Relaxed crystal structures

Y2Sc3Rh2 (C2/m), relaxed in r2SCAN:
{"group": "C2/m", "cell": {"a": 11.525, "b": 3.701, "c": 8.499, "beta": 117.3}, "sites": [["Y", "4i", 0.3428, 0, 0.2027], ["Sc", "2a", 0, 0, 0], ["Sc", "4i", 0.1225, 0, 0.4332], ["Rh", "4i", 0.3363, 0, 0.7634]]}

YScS2 (R-3m), relaxed in PBEsol:
{"group": "R-3m", "cell": {"a": 3.749, "c": 18.406}, "sites": [["Y", "3a", 0, 0, 0], ["Sc", "3b", 0, 0, 0.5], ["S", "6c", 0, 0, 0.2443]]}

Y4ScMg3 (P4/mmm), relaxed in r2SCAN:
{"group": "P4/mmm", "cell": {"a": 3.744, "c": 16.076}, "sites": [["Y", "2g", 0, 0, 0.1297], ["Y", "2g", 0, 0, 0.3783], ["Sc", "1c", 0.5, 0.5, 0], ["Mg", "1d", 0.5, 0.5, 0.5], ["Mg", "2h", 0.5, 0.5, 0.2543]]}

YScMg6 (P4/mmm), relaxed in r2SCAN:
{"group": "P4/mmm", "cell": {"a": 5.094, "c": 7.26}, "sites": [["Y", "1a", 0, 0, 0], ["Sc", "1d", 0.5, 0.5, 0.5], ["Mg", "1b", 0, 0, 0.5], ["Mg", "1c", 0.5, 0.5, 0], ["Mg", "4i", 0, 0.5, 0.2609]]}

Y2Sc3Rh2 (C2/c), relaxed in r2SCAN:
{"group": "C2/c", "cell": {"a": 15.206, "b": 6.17, "c": 6.94, "beta": 97.45}, "sites": [["Y", "8f", 0.0999, 0.1263, 0.4242], ["Sc", "8f", 0.2176, 0.5816, 0.3147], ["Sc", "4e", 0, 0.574, 0.25], ["Rh", "8f", 0.112, 0.3099, 0.0702]]}
